Relaxed crystal structures

MgPdIn (P4/mbm), relaxed in r2SCAN+rVV10:
{"group": "P4/mbm", "cell": {"a": 6.452, "c": 5.595}, "sites": [["Pd", "4e", 0, 0, 0.251], ["In", "4g", 0.1649, 0.6649, 0], ["Mg", "4h", 0.3114, 0.8114, 0.5]]}

MgPdIn (Pm), relaxed in r2SCAN+rVV10:
{"group": "Pm", "cell": {"a": 7.084, "b": 3.046, "c": 6.359, "beta": 116.67}, "sites": [["Pd", "1a", 0, 0, 0], ["Pd", "1a", 0.4909, 0, 0.2489], ["In", "1b", 0.2388, 0.5, 0.8378], ["In", "1b", 0.7473, 0.5, 0.1245], ["Mg", "1b", 0.2489, 0.5, 0.385], ["Mg", "1b", 0.7452, 0.5, 0.6219]]}

Li2MgPd3In2 (Pm), relaxed in r2SCAN+rVV10:
{"group": "Pm", "cell": {"a": 7.095, "b": 3.25, "c": 6.315, "beta": 116.42}, "sites": [["Pd", "1a", 0, 0, 0], ["Pd", "1a", 0.5159, 0, 0.2613], ["Pd", "1a", 0.4835, 0, 0.7375], ["Li", "1a", -0.0243, 0, 0.5077], ["In", "1b", 0.247, 0.5, 0.8793], ["In", "1b", 0.7493, 0.5, 0.1136], ["Mg", "1b", 0.2606, 0.5, 0.3682], ["Li", "1b", 0.7312, 0.5, 0.6377]]}

Li2Rh3In2 (R-3m), relaxed in r2SCAN+rVV10:
{"group": "R-3m", "cell": {"a": 4.411, "c": 18.791}, "sites": [["Rh", "3a", 0, 0, 0], ["Rh", "6c", 0, 0, 0.4323], ["In", "6c", 0, 0, 0.2809], ["Li", "6c", 0, 0, 0.1372]]}

MgPdIn (I4mm), relaxed in r2SCAN+rVV10:
{"group": "I4mm", "cell": {"a": 3.393, "c": 9.263}, "sites": [["Pd", "2a", 0, 0, 0], ["In", "2a", 0, 0, 0.6648], ["Mg", "2a", 0, 0, 0.3533]]}

Li5Pd6In5 (C2/m), relaxed in r2SCAN+rVV10:
{"group": "C2/m", "cell": {"a": 13.458, "b": 4.494, "c": 9.097, "beta": 110.26}, "sites": [["Li", "2a", 0, 0, 0], ["Li", "4i", 0.7508, 0, 0.3588], ["Li", "4i", 0.1431, 0, 0.3421], ["In", "2c", 0, 0, 0.5], ["In", "4i", 0.5094, 0, 0.2487], ["In", "4i", 0.2455, 0, 0.1294], ["Pd", "4i", 0.6232, 0, 0.0512], ["Pd", "4i", 0.6258, 0, 0.5639], ["Pd", "4i", 0.1229, 0, 0.8116]]}

Li5Pd6In5 (P-1), relaxed in r2SCAN+rVV10:
{"group": "P-1", "cell": {"a": 7.092, "b": 7.165, "c": 6.34, "alpha": 89.69, "beta": 115.88, "gamma": 114.05}, "sites": [["Li", "1a", 0, 0, 0], ["Li", "2i", 0.2371, 0.5052, 0.1314], ["Li", "2i", 0.3668, 0.2506, 0.9458], ["In", "1b", 0, 0, 0.5], ["In", "2i", 0.4929, -0.0072, 0.2513], ["In", "2i", 0.7507, 0.4973, 0.3835], ["Pd", "2i", 0.3702, 0.2513, 0.4312], ["Pd", "2i", 0.8681, 0.2469, 0.1785], ["Pd", "2i", 0.8902, 0.2505, 0.701]]}

Li3Pd4In4 (P3m1), relaxed in r2SCAN+rVV10:
{"group": "P3m1", "cell": {"a": 4.493, "c": 10.891}, "sites": [["In", "1a", 0, 0, 0], ["Pd", "1b", "1/3", "2/3", 0.1058], ["In", "1c", "2/3", "1/3", 0.203], ["Li", "1a", 0, 0, 0.2763], ["Li", "1b", "1/3", "2/3", 0.3615], ["Pd", "1c", "2/3", "1/3", 0.4509], ["In", "1a", 0, 0, 0.5316], ["Pd", "1b", "1/3", "2/3", 0.604], ["In", "1c", "2/3", "1/3", 0.7098], ["Li", "1b", "1/3", "2/3", 0.8524], ["Pd", "1c", "2/3", "1/3", 0.9528]]}

Li3Pd4In4 (Pm), relaxed in r2SCAN+rVV10:
{"group": "Pm", "cell": {"a": 7.757, "b": 4.463, "c": 5.498, "beta": 90.65}, "sites": [["In", "1a", 0, 0, 0], ["In", "1b", 0.498, 0.5, -0.0323], ["Pd", "1a", 0.3329, 0, 0.15], ["Pd", "1b", 0.8358, 0.5, 0.1745], ["In", "1a", 0.6505, 0, 0.3737], ["In", "1b", 0.1884, 0.5, 0.3604], ["Li", "1a", -0.0019, 0, 0.5098], ["Li", "1a", 0.3417, 0, 0.661], ["Li", "1b", 0.818, 0.5, 0.6728], ["Pd", "1a", 0.6704, 0, 0.8656], ["Pd", "1b", 0.1589, 0.5, 0.844]]}

YRhIn (P-62m), relaxed in r2SCAN+rVV10:
{"group": "P-62m", "cell": {"a": 7.473, "c": 3.882}, "sites": [["Y", "3g", 0.5926, 0, 0.5], ["In", "3f", 0.2562, 0, 0], ["Rh", "1b", 0, 0, 0.5], ["Rh", "2c", "1/3", "2/3", 0]]}
